Relaxed structures from a DFT study of F on O's site in amorphous Ga-Zn oxide (Ga:Zn = 2:1)

They can include metastable forms and reference structures, such as a clean host or a free molecule. Learned potentials proposed many of the starting structures, and made any amorphous part.

A periodic cell (FGa48O95Zn24, charge +1), relaxed in r2SCAN:
168
Lattice="12.7882 0 0 0 12.7882 0 0 0 12.7882" pbc="T T T"
O 8.875 6.316 0.124
O 8.508 10.524 0.103
O 12.493 1.56 0.197
Ga 5.653 3.454 0.195
Ga 2.346 7.691 0.162
O 5.966 5.326 0.325
Zn 5.14 9.101 0.534
O 7.049 2.334 0.612
O 1.01 6.452 0.615
Zn 7.11 6.97 0.593
O 11.163 11.906 0.617
O 3.7 0.717 0.787
Ga 0.043 12.704 0.951
O 4.062 7.512 1.106
Ga 11.9 3.141 1.163
O 10.922 9.021 1.241
O 1.563 9.051 1.244
Zn 2.038 4.719 1.265
Ga 4.324 11.843 1.336
O 7.997 0.046 1.395
O 5.788 10.719 1.518
Zn 9.969 0.294 1.598
Zn 12.596 8.118 1.582
Ga 7.57 11.031 1.602
Ga 9.58 5.824 1.72
O 4.905 3.338 1.916
O 10.858 4.559 1.924
O 10.477 2.094 1.957
O 0.766 3.496 1.954
Ga 7.012 1.385 2.227
Ga 3.965 1.8 2.284
O 7.428 7.849 2.307
O 8.243 4.712 2.424
Zn 9.306 8.78 2.427
Zn 6.355 4.555 2.548
O 5.398 0.61 2.703
Ga 9.474 3.353 2.845
Ga 4.029 6.849 2.844
Zn 2.51 9.543 2.827
O 3.254 11.449 2.783
O 0.419 12.617 2.764
O 2.62 5.681 2.856
O 9.938 7.051 3.048
O 8.391 10.348 3.096
O 5.502 5.987 3.439
O 0.141 7.377 3.432
O 7.914 2.329 3.509
O 10.243 12.425 3.459
O 2.738 1.967 3.619
O 3.834 8.488 3.674
Zn 0.906 2.988 3.782
Ga 1.864 12.046 3.831
Ga 6.888 7.17 3.9
Ga 11.875 0.048 4.082
Ga 1.339 6.115 4.093
Ga 11.279 7.382 4.231
O 1.339 10.287 4.156
Ga 8.914 11.547 4.39
Zn 5.536 12.455 4.381
O 12.311 1.786 4.494
O 7.477 12.717 4.579
O 9.859 3.618 4.715
O 10.978 9.163 4.662
O 0.41 4.691 4.813
O 7.712 6.002 5.1
Ga 12.641 9.942 5.104
Ga 8.172 1.521 5.183
Ga 4.62 9.072 5.213
O 5.211 10.821 5.265
Ga 3.123 1.649 5.431
Ga 9.286 5.234 5.429
O 6.073 7.966 5.38
O 1.979 0.149 5.467
O 2.486 6.543 5.48
O 12.284 11.742 5.541
O 4.878 1.116 5.63
Ga 11.022 2.397 5.601
O 10.909 6.16 5.561
O 9.793 1.08 5.964
Zn 3.302 4.946 6.122
O 9.303 11.127 6.11
O 2.64 3.166 6.304
Ga 12.239 5.05 6.369
O 0.171 8.7 6.426
Zn 10.136 9.421 6.438
Zn 6.359 6.309 6.537
O 7.404 2.423 6.655
Zn 1.976 7.771 6.837
O 3.553 9.062 6.76
O 11.749 3.359 6.948
Ga 5.573 11.179 7.027
Ga 0.78 12.667 6.981
Ga 5.904 1.394 7.14
O 4.931 5.149 7.141
Ga 10.326 12.306 7.241
O 9.057 4.996 7.278
O 9.265 7.992 7.406
O 11.916 0.664 7.468
F 1.212 5.295 7.477
O 6.639 12.533 7.586
O 6.209 9.648 7.78
O 1.109 11.053 7.847
O 3.939 11.67 7.786
O 11.044 10.572 7.933
Ga 8.416 3.402 7.966
O 1.948 0.988 8.099
O 11.672 5.865 8.079
Ga 12.683 9.538 8.084
Ga 2.769 10.231 8.063
Zn 2.071 2.924 8.177
Ga 9.923 6.431 8.225
Ga 7.715 8.676 8.182
Zn 4.913 8.28 8.271
O 6.693 7.133 8.371
O 4.793 1.757 8.55
Ga 11.732 2.197 8.569
O 1.538 8.677 8.623
O 3.508 7.02 8.702
Ga 3.544 0.39 8.793
O 9.839 2.547 8.816
O 9.361 12.505 8.839
Ga 4.327 5.377 8.872
Ga 0.249 5.197 9.111
O 7.195 3.794 9.224
O 0.288 3.382 9.297
O 11.539 8.556 9.282
Zn 7.436 11.9 9.299
O 3.07 4.109 9.376
O 8.391 9.911 9.417
Ga 10.275 9.924 9.637
Zn 7.198 5.684 9.698
O 3.762 9.646 9.664
Ga 9.206 1.201 9.921
O 9.108 6.276 9.887
Zn 6.058 2.401 9.958
Ga 2.642 8.067 10.035
O 11.961 1.275 10.22
O 7.352 0.974 10.316
O 5.373 5.536 10.394
O 0.854 6.195 10.456
O 3.684 12.505 10.496
Zn 12.583 8.085 10.751
Ga 4.553 10.9 10.835
O 6.389 10.933 10.784
O 11.057 10.815 11.05
Ga 3.23 3.498 11.104
O 1.983 2.196 11.286
Ga 0.15 2.394 11.292
O 1.442 8.76 11.425
O 9.457 8.809 11.374
Ga 7.666 9.625 11.409
Zn 11.224 12.705 11.409
O 4.91 2.789 11.464
Ga 9.732 7.01 11.471
O 3.511 7.374 11.517
O 9.638 1.001 11.681
O 11.494 6.939 11.923
Zn 2.641 0.517 11.953
Ga 4.599 6.002 12.028
Ga 0.015 5.676 12.063
O 6.506 8.362 12.143
O 12.293 3.95 12.156
Zn 7.828 0.973 12.267
O 3.224 4.733 12.482
Zn 1.805 10.339 12.484
O 1.233 12.085 12.527
O 3.858 10.586 12.589
Ga 10.397 10.19 12.704

A periodic cell (FGa48O95Zn24, charge +1), relaxed in HSE06:
168
Lattice="12.7882 0 0 0 12.7882 0 0 0 12.7882" pbc="T T T"
O 8.873 6.316 0.124
O 8.507 10.527 0.107
O 12.491 1.556 0.196
Ga 5.652 3.46 0.199
Ga 2.343 7.684 0.165
O 5.949 5.33 0.313
Zn 5.14 9.107 0.528
O 7.045 2.34 0.614
O 1.011 6.443 0.599
Zn 7.105 6.966 0.588
O 11.165 11.913 0.62
O 3.71 0.714 0.793
Ga 0.044 12.704 0.955
O 4.041 7.547 1.127
Ga 11.891 3.138 1.157
O 1.559 9.047 1.242
O 10.921 9.037 1.236
Zn 2.026 4.73 1.27
Ga 4.32 11.839 1.338
O 7.997 0.052 1.393
O 5.79 10.731 1.514
Zn 9.971 0.29 1.616
Zn 12.595 8.14 1.597
Ga 7.569 11.04 1.601
Ga 9.565 5.818 1.721
O 4.916 3.326 1.919
O 0.751 3.499 1.947
O 10.836 4.55 1.908
O 10.475 2.095 1.956
Ga 7.011 1.387 2.22
Ga 3.974 1.792 2.288
O 7.432 7.838 2.311
O 8.235 4.705 2.426
Zn 9.3 8.779 2.414
Zn 6.347 4.543 2.578
O 5.405 0.613 2.709
Ga 9.472 3.352 2.838
Ga 4.021 6.859 2.847
Zn 2.514 9.542 2.827
O 3.245 11.45 2.778
O 0.419 12.623 2.766
O 2.614 5.693 2.861
O 9.946 7.053 3.031
O 8.395 10.358 3.088
O 5.496 5.996 3.431
O 0.131 7.367 3.436
O 7.915 2.32 3.506
O 10.253 12.421 3.471
O 2.748 1.98 3.616
O 3.818 8.482 3.7
Zn 0.895 2.989 3.772
Ga 1.856 12.036 3.829
Ga 6.886 7.165 3.898
Ga 11.882 0.047 4.088
Ga 1.334 6.116 4.099
O 1.32 10.285 4.135
Ga 11.27 7.373 4.228
Ga 8.919 11.546 4.39
Zn 5.55 12.459 4.391
O 12.304 1.785 4.494
O 7.489 12.715 4.586
O 9.851 3.615 4.708
O 10.992 9.146 4.683
O 0.406 4.694 4.813
O 7.712 5.999 5.092
Ga 12.645 9.941 5.109
Ga 8.177 1.519 5.178
Ga 4.629 9.073 5.217
O 5.214 10.82 5.272
Ga 3.123 1.648 5.423
Ga 9.28 5.225 5.427
O 6.076 7.965 5.371
O 1.978 0.151 5.456
O 10.901 6.147 5.55
O 2.469 6.536 5.489
O 12.302 11.741 5.536
O 4.872 1.114 5.633
Ga 11.017 2.398 5.594
O 9.794 1.085 5.962
Zn 3.308 4.942 6.109
O 9.323 11.13 6.104
O 2.649 3.162 6.298
Ga 12.228 5.043 6.363
O 0.192 8.724 6.442
Zn 6.363 6.315 6.536
Zn 10.144 9.422 6.451
O 7.403 2.411 6.651
Zn 1.986 7.786 6.838
O 3.568 9.065 6.769
O 11.735 3.357 6.94
Ga 5.573 11.168 7.031
Ga 0.787 12.667 6.98
Ga 5.905 1.383 7.135
O 4.924 5.165 7.14
Ga 10.328 12.307 7.245
O 9.042 4.988 7.271
O 9.268 7.99 7.418
O 11.92 0.66 7.464
F 1.184 5.295 7.478
O 6.633 12.525 7.582
O 6.224 9.645 7.775
O 3.945 11.662 7.795
O 11.049 10.579 7.936
O 1.123 11.064 7.856
Ga 8.412 3.392 7.958
O 1.961 0.985 8.089
O 11.649 5.857 8.074
Ga 12.7 9.56 8.095
Ga 2.776 10.229 8.071
Zn 2.069 2.923 8.168
Ga 9.904 6.416 8.224
Ga 7.723 8.675 8.192
Zn 4.924 8.284 8.283
O 6.699 7.135 8.37
O 4.804 1.74 8.547
Ga 11.727 2.19 8.564
O 1.558 8.698 8.635
O 3.514 7.027 8.719
Ga 3.548 0.385 8.79
O 9.836 2.541 8.805
O 9.36 12.513 8.835
Ga 4.315 5.378 8.867
Ga 0.218 5.185 9.104
O 7.202 3.785 9.219
O 0.28 3.376 9.28
O 11.568 8.593 9.295
Zn 7.441 11.905 9.296
O 3.079 4.097 9.375
O 8.403 9.902 9.423
Ga 10.284 9.933 9.64
Zn 7.199 5.673 9.691
O 3.781 9.652 9.672
Ga 9.202 1.206 9.914
O 9.108 6.277 9.891
Zn 6.056 2.397 9.958
Ga 2.666 8.085 10.046
O 11.963 1.279 10.216
O 7.357 0.977 10.316
O 5.369 5.53 10.377
O 0.823 6.171 10.451
O 3.686 12.506 10.493
Zn 12.601 8.057 10.745
Ga 4.564 10.912 10.836
O 6.396 10.93 10.779
Ga 3.227 3.489 11.101
O 11.033 10.831 11.056
O 1.978 2.195 11.288
Ga 0.147 2.387 11.295
O 1.456 8.75 11.428
O 9.454 8.809 11.382
Ga 7.672 9.629 11.415
Zn 11.217 12.719 11.417
O 4.912 2.801 11.467
Ga 9.728 7.013 11.475
O 3.516 7.365 11.53
O 9.641 1.027 11.668
O 11.488 6.933 11.916
Zn 2.641 0.514 11.958
Ga 4.59 5.977 12.002
Ga 0 5.668 12.063
O 6.513 8.373 12.148
O 12.288 3.942 12.153
Zn 7.84 0.996 12.266
O 3.221 4.722 12.476
Zn 1.813 10.335 12.488
O 1.239 12.081 12.544
O 3.866 10.597 12.585
Ga 10.391 10.2 12.704

A periodic cell (FGa48O95Zn24, charge -1), relaxed in r2SCAN:
168
Lattice="12.7882 0 0 0 12.7882 0 0 0 12.7882" pbc="T T T"
O 8.932 6.237 0.13
Ga 2.34 7.704 0.09
O 8.522 10.693 0.084
O 12.436 1.612 0.155
Ga 5.693 3.39 0.191
O 5.937 5.258 0.304
O 0.993 6.423 0.458
Zn 7.164 6.83 0.488
O 3.916 0.575 0.652
O 7.125 2.341 0.679
O 11.187 11.953 0.653
Zn 5.448 8.853 0.949
Ga 0.055 0 0.992
O 4.071 7.372 1.021
Ga 11.847 3.249 1.097
Zn 1.947 4.728 1.165
O 11.194 9.181 1.239
Ga 4.268 11.634 1.214
O 1.611 8.984 1.254
O 8.096 0.077 1.491
Zn 12.67 7.942 1.506
O 5.832 10.68 1.568
Ga 7.61 11.074 1.618
Zn 10.07 0.36 1.689
Ga 9.576 5.954 1.797
O 4.894 3.297 1.895
O 0.712 3.517 1.928
O 10.486 2.204 1.994
O 10.854 4.675 1.996
Ga 4.134 1.641 2.145
O 6.69 7.643 2.243
Ga 7.167 1.431 2.337
Zn 6.305 4.613 2.494
O 8.209 4.812 2.479
Zn 9.972 9.239 2.709
O 3.254 11.416 2.736
O 0.429 0.251 2.769
O 5.569 0.652 2.768
O 2.511 5.716 2.766
Ga 3.968 6.811 2.785
Ga 9.534 3.494 2.937
Zn 2.44 9.579 2.874
O 9.874 7.276 3.03
O 8.425 10.312 3.092
Zn 0.915 2.218 3.25
O 2.805 1.436 3.382
O 0.054 7.228 3.418
O 10.305 12.364 3.492
O 8.091 2.382 3.613
O 5.226 5.749 3.703
O 3.72 8.406 3.705
Ga 1.854 12.248 3.706
Ga 6.723 7.07 3.946
Ga 1.242 5.963 4.049
O 1.178 10.504 3.969
Ga 11.246 7.374 4.323
Ga 8.899 11.545 4.406
Zn 5.596 12.396 4.372
Ga 11.45 0.442 4.616
O 12.347 2.022 4.636
O 10.976 9.25 4.562
O 7.528 12.771 4.591
O 10.018 3.869 4.768
O 0.425 4.539 4.893
O 7.659 5.984 5.1
Ga 12.603 10.128 5.076
Ga 8.377 1.505 5.248
Ga 3.244 1.631 5.25
Ga 4.552 9.04 5.239
O 3.145 3.443 5.27
O 5.244 10.761 5.258
Zn 4.253 5.052 5.358
O 5.97 7.902 5.402
O 1.979 0.246 5.463
Ga 11.739 3.553 5.477
O 4.937 1.035 5.642
Ga 9.305 5.405 5.566
O 2.424 6.115 5.559
O 12.246 11.877 5.625
O 10.764 6.449 5.768
O 10.008 0.938 5.865
O 9.255 11.07 6.107
Ga 1.747 4.351 6.29
O 0.206 8.836 6.319
Zn 10.071 9.355 6.42
O 7.524 2.347 6.697
Zn 6.526 6.384 6.692
O 3.467 8.983 6.742
Zn 1.965 7.595 6.859
Ga 5.569 11.123 7.041
Ga 0.862 12.722 7.036
Ga 6.01 1.304 7.12
O 5.112 5.104 7.088
Ga 10.425 12.313 7.18
O 11.739 3.681 7.282
O 8.867 5.087 7.372
F 0.527 6.157 7.42
O 9.138 8.022 7.467
O 12.005 0.665 7.57
O 6.712 12.436 7.588
O 3.921 11.637 7.73
O 6.171 9.625 7.849
O 11.098 10.605 7.756
O 1.151 11.08 7.891
Ga 8.425 3.413 8.034
Ga 12.712 9.542 8.032
O 2.051 1.082 8.079
Ga 2.768 10.158 8.127
Zn 1.89 3.026 8.252
Ga 9.732 6.484 8.393
Ga 7.655 8.682 8.367
O 4.925 1.657 8.539
Ga 11.7 2.23 8.536
O 6.546 7.178 8.481
Zn 4.798 8.25 8.475
O 3.363 6.853 8.583
O 1.51 8.655 8.612
Ga 4.288 5.263 8.749
Ga 3.597 0.363 8.763
O 9.773 2.394 8.774
Ga 12.622 5.095 8.756
O 9.523 12.303 8.913
O 7.216 3.779 9.321
O 11.069 5.769 9.302
O 11.476 8.79 9.284
O 0.253 3.397 9.435
O 3.243 3.884 9.363
Zn 7.349 11.831 9.372
Ga 10.285 10.327 9.476
O 3.804 9.583 9.624
O 8.413 9.923 9.553
Zn 7.056 5.677 9.81
Ga 9.267 1.066 9.941
Zn 6.108 2.328 9.967
O 8.696 6.662 9.987
Ga 2.18 7.514 9.95
O 11.903 1.306 10.234
O 0.909 6.072 10.173
O 7.4 0.872 10.328
O 5.239 5.49 10.375
O 3.677 12.422 10.456
Ga 4.524 10.775 10.838
Zn 12.284 8.512 10.922
O 6.363 10.878 10.853
Ga 3.28 3.4 11.111
O 11.115 10.857 11.061
Ga 0.133 2.477 11.24
O 1.974 2.159 11.354
O 3.365 7.273 11.401
O 1.308 8.718 11.419
O 4.961 2.677 11.49
Ga 9.732 7.031 11.466
Ga 7.704 9.619 11.492
Zn 11.304 12.774 11.514
O 9.47 8.826 11.648
O 9.643 0.977 11.716
Ga 0.018 5.759 11.766
Zn 2.663 0.454 11.915
O 11.504 7.035 11.941
Ga 4.509 5.971 12.027
O 12.294 4.043 12.146
O 6.559 8.333 12.202
Zn 7.858 0.948 12.322
O 3.227 4.64 12.481
Zn 1.763 10.297 12.462
O 3.805 10.473 12.569
O 1.265 12.076 12.626
Ga 10.394 10.222 12.7

A periodic cell (FGa48O95Zn24, charge -1), relaxed in HSE06:
168
Lattice="12.7882 0 0 0 12.7882 0 0 0 12.7882" pbc="T T T"
O 12.43 1.594 0.131
O 8.918 6.255 0.145
Ga 2.345 7.69 0.095
O 8.528 10.67 0.094
Ga 5.69 3.39 0.198
O 5.923 5.256 0.295
O 0.995 6.417 0.456
Zn 7.146 6.829 0.498
O 3.919 0.573 0.66
O 7.122 2.349 0.689
O 11.19 11.957 0.665
Zn 5.454 8.856 0.947
O 4.063 7.386 1.037
Ga 0.064 12.776 0.972
Ga 11.842 3.232 1.083
Zn 1.94 4.725 1.18
O 1.62 8.979 1.248
O 11.195 9.185 1.222
Ga 4.271 11.633 1.214
O 8.102 0.077 1.485
Zn 12.679 7.958 1.514
O 5.839 10.689 1.562
Ga 7.616 11.076 1.616
Zn 10.082 0.349 1.725
Ga 9.57 5.941 1.798
O 4.899 3.289 1.898
O 0.704 3.494 1.912
O 10.487 2.201 1.985
O 10.841 4.661 1.972
Ga 4.142 1.633 2.15
Ga 7.175 1.426 2.332
O 6.682 7.638 2.254
Zn 6.3 4.604 2.511
O 8.208 4.8 2.485
O 0.467 0.243 2.734
Zn 9.978 9.234 2.701
O 3.256 11.416 2.733
O 5.581 0.656 2.771
O 2.508 5.721 2.773
Ga 3.963 6.818 2.791
Ga 9.54 3.486 2.932
Zn 2.444 9.582 2.872
O 9.888 7.272 3.011
O 8.441 10.324 3.085
Zn 0.903 2.19 3.232
O 2.816 1.445 3.382
O 0.055 7.225 3.423
O 10.308 12.376 3.528
O 8.104 2.363 3.611
O 5.219 5.751 3.705
O 3.713 8.405 3.718
Ga 1.853 12.241 3.704
Ga 6.71 7.071 3.953
O 1.178 10.501 3.966
Ga 1.242 5.965 4.054
Ga 11.243 7.374 4.311
Ga 8.903 11.537 4.416
Zn 5.601 12.399 4.38
O 12.328 2.017 4.626
O 10.987 9.247 4.559
O 7.533 12.758 4.6
Ga 11.428 0.446 4.679
O 10.026 3.88 4.755
O 0.425 4.538 4.886
O 7.662 5.998 5.098
Ga 12.606 10.131 5.073
Ga 8.365 1.494 5.249
Ga 3.238 1.629 5.243
Ga 4.548 9.041 5.245
O 3.14 3.436 5.287
O 5.237 10.758 5.264
Zn 4.241 5.045 5.361
O 5.962 7.903 5.401
O 1.974 0.249 5.454
Ga 11.742 3.555 5.466
O 4.928 1.035 5.642
Ga 9.303 5.405 5.557
O 2.414 6.118 5.56
O 12.265 11.874 5.629
O 10.752 6.454 5.748
O 9.985 0.933 5.893
O 9.269 11.063 6.111
Ga 1.738 4.355 6.29
O 0.199 8.865 6.338
Zn 10.096 9.357 6.434
O 7.51 2.34 6.689
Zn 6.52 6.393 6.691
O 3.466 8.986 6.747
Zn 1.963 7.603 6.87
Ga 5.563 11.118 7.044
Ga 0.856 12.721 7.035
Ga 5.998 1.3 7.116
O 5.103 5.118 7.088
Ga 10.393 12.315 7.218
O 11.747 3.674 7.268
O 8.866 5.082 7.36
F 0.531 6.16 7.422
O 9.148 8.024 7.481
O 11.994 0.666 7.558
O 6.694 12.436 7.586
O 3.921 11.631 7.733
O 6.178 9.621 7.835
O 11.086 10.622 7.789
O 1.161 11.09 7.907
Ga 8.412 3.412 8.018
Ga 12.725 9.576 8.046
O 2.051 1.075 8.069
Ga 2.773 10.154 8.133
Zn 1.889 3.02 8.265
Ga 9.715 6.472 8.393
Ga 7.66 8.691 8.358
O 4.919 1.648 8.534
Ga 11.692 2.235 8.524
O 6.561 7.186 8.482
Zn 4.809 8.254 8.49
O 3.369 6.857 8.595
O 1.52 8.665 8.623
Ga 12.623 5.099 8.749
Ga 4.281 5.262 8.746
Ga 3.593 0.357 8.758
O 9.765 2.414 8.761
O 9.479 12.338 8.914
O 7.207 3.772 9.302
O 11.083 5.799 9.272
O 11.512 8.822 9.298
O 0.247 3.409 9.429
O 3.243 3.888 9.372
Zn 7.369 11.848 9.368
O 8.421 9.916 9.549
Ga 10.291 10.302 9.505
O 3.817 9.591 9.627
Zn 7.056 5.666 9.802
Ga 9.253 1.102 9.936
Zn 6.096 2.326 9.965
O 8.706 6.627 9.998
Ga 2.197 7.518 9.959
O 11.898 1.319 10.212
O 0.892 6.1 10.184
O 7.397 0.887 10.338
O 5.238 5.489 10.362
O 3.686 12.424 10.449
Ga 4.539 10.785 10.835
O 6.376 10.877 10.841
Zn 12.325 8.385 10.885
Ga 3.276 3.39 11.113
O 11.061 10.916 11.065
Ga 0.134 2.468 11.225
O 1.973 2.15 11.34
O 3.375 7.26 11.412
O 1.324 8.698 11.422
Zn 11.276 0.028 11.526
O 4.961 2.689 11.495
Ga 9.718 7.03 11.478
Ga 7.712 9.623 11.49
O 9.486 8.83 11.621
O 9.642 1.053 11.703
Ga 0.022 5.734 11.778
Zn 2.667 0.446 11.913
O 11.49 6.989 11.94
Ga 4.503 5.944 12.01
O 12.302 4.024 12.141
O 6.573 8.343 12.207
Zn 7.871 0.976 12.324
O 3.218 4.63 12.478
Zn 1.777 10.286 12.453
O 3.817 10.486 12.562
O 1.268 12.062 12.609
Ga 10.402 10.23 12.689

A periodic cell (Ga48O96Zn24), relaxed in r2SCAN:
168
Lattice="12.7882 0 0 0 12.7882 0 0 0 12.7882" pbc="T T T"
O 12.37 1.543 0.058
Ga 2.286 7.674 0.119
O 8.478 10.606 0.103
Ga 5.68 3.461 0.232
O 5.872 5.314 0.25
O 8.758 6.474 0.231
Zn 5.104 9.084 0.537
O 0.941 6.432 0.561
Zn 6.953 6.946 0.622
O 7.078 2.361 0.697
O 11.132 11.943 0.713
O 3.683 0.657 0.807
Ga 0.024 12.74 0.918
Ga 11.749 3.166 1.022
O 3.997 7.501 1.002
Zn 1.959 4.695 1.208
O 1.546 9.023 1.237
O 11.062 9.128 1.175
Ga 4.209 11.742 1.326
O 8.011 0.051 1.452
Zn 12.592 8.014 1.489
O 5.741 10.716 1.516
Ga 7.523 11.047 1.603
Zn 9.989 0.29 1.757
O 0.645 3.463 1.796
Ga 9.473 5.908 1.785
O 10.371 2.151 1.915
O 4.9 3.33 1.937
O 10.742 4.614 1.896
Ga 7.055 1.382 2.296
Ga 4.028 1.748 2.278
O 6.264 7.415 2.395
O 8.117 4.748 2.464
O 0.621 0.186 2.627
Zn 9.816 9.182 2.623
O 2.642 5.758 2.681
Ga 4.202 6.848 2.722
O 5.441 0.63 2.773
Zn 6.271 4.463 2.784
O 3.206 11.383 2.831
Ga 9.413 3.42 2.86
Zn 2.432 9.476 2.877
O 9.734 7.211 3.035
Zn 0.89 2.132 3.102
O 8.287 10.26 3.092
O 0.019 7.263 3.347
O 10.161 12.312 3.548
O 2.805 1.991 3.601
O 7.967 2.313 3.602
O 3.716 8.355 3.732
Ga 1.722 12.048 3.778
O 5.141 5.611 3.903
Ga 1.277 6.021 3.851
Ga 6.643 6.971 4.087
O 1.156 10.309 4.075
Ga 11.185 7.376 4.231
O 12.176 1.918 4.333
O 10.893 9.244 4.307
Zn 5.458 12.458 4.439
Ga 8.793 11.423 4.467
O 0.33 4.558 4.566
Ga 11.254 0.404 4.713
O 9.918 3.828 4.692
O 7.421 12.672 4.671
Ga 12.407 10.101 4.988
Ga 11.669 3.472 5.125
O 7.635 5.892 5.148
Ga 4.542 9.024 5.228
Ga 8.249 1.44 5.252
O 5.179 10.766 5.271
O 1.898 0.182 5.412
Ga 3.01 1.689 5.449
O 2.313 6.103 5.428
Zn 4.041 5.25 5.504
Ga 9.327 5.402 5.538
O 5.937 7.863 5.514
O 12.229 11.861 5.544
O 4.773 1.157 5.672
O 10.824 6.379 5.669
O 9.878 0.931 5.92
O 9.333 10.966 6.142
O 2.535 3.25 6.343
Ga 1.128 4.492 6.25
O 12.294 8.939 6.412
Zn 10.276 9.302 6.54
O 7.42 2.373 6.667
O 3.434 8.906 6.72
Zn 6.574 6.273 6.778
O 12.276 3.453 6.851
Ga 5.563 11.14 7.033
Ga 0.741 12.658 6.962
Ga 5.884 1.384 7.138
O 5.031 5.109 7.114
Zn 2.146 7.287 7.085
O 8.875 5.106 7.34
Ga 10.273 12.305 7.328
O 11.923 0.656 7.488
O 9.197 8 7.512
O 1.142 5.664 7.622
O 6.593 12.516 7.59
O 6.173 9.633 7.815
O 1.099 11.03 7.793
O 3.9 11.569 7.759
O 1.996 0.948 8.027
Ga 8.373 3.438 7.962
Ga 2.708 10.118 7.993
Ga 12.617 9.612 8.101
O 11.005 10.723 8.099
Zn 2.033 2.829 8.348
Ga 7.687 8.714 8.302
Ga 11.758 2.291 8.392
Ga 9.775 6.448 8.419
Zn 4.883 8.277 8.372
O 6.614 7.185 8.497
O 1.446 8.618 8.511
O 4.795 1.689 8.579
O 9.853 2.593 8.669
O 3.467 6.959 8.663
Ga 3.551 0.301 8.763
Ga 4.264 5.291 8.787
O 9.242 12.602 8.841
Ga 0.098 5.259 9.025
O 11.167 5.643 9.114
O 7.158 3.789 9.247
O 0.317 3.402 9.314
O 11.501 8.665 9.324
O 3.139 3.981 9.384
Zn 7.371 11.986 9.371
O 8.348 9.977 9.511
O 3.672 9.555 9.637
Ga 10.252 10.028 9.717
Zn 7.078 5.671 9.842
Ga 9.263 1.31 9.904
Zn 6.037 2.381 9.989
O 8.778 6.522 10.034
Ga 2.45 7.953 9.998
O 11.843 1.356 10.108
O 7.376 1.018 10.367
O 5.246 5.471 10.354
O 0.842 6.242 10.43
O 3.619 12.441 10.476
Zn 12.467 8.018 10.753
Ga 4.466 10.822 10.812
O 6.298 10.934 10.791
Ga 3.237 3.419 11.125
O 11.002 10.994 11.089
Ga 0.094 2.452 11.151
O 1.939 2.156 11.265
O 3.417 7.338 11.446
O 1.342 8.752 11.402
O 9.503 8.906 11.434
Ga 7.65 9.679 11.428
Zn 11.213 0.085 11.474
O 4.912 2.725 11.536
Ga 9.651 7.082 11.548
O 9.647 1.206 11.682
Zn 2.608 0.485 11.943
Ga 12.735 5.678 11.97
Ga 4.481 5.961 11.979
O 11.409 6.942 12.021
O 12.191 3.964 12.079
O 6.515 8.407 12.176
Zn 7.878 1.046 12.31
O 3.144 4.689 12.449
Zn 1.704 10.31 12.476
O 1.185 12.069 12.485
O 3.782 10.535 12.583
Ga 10.385 10.278 12.694
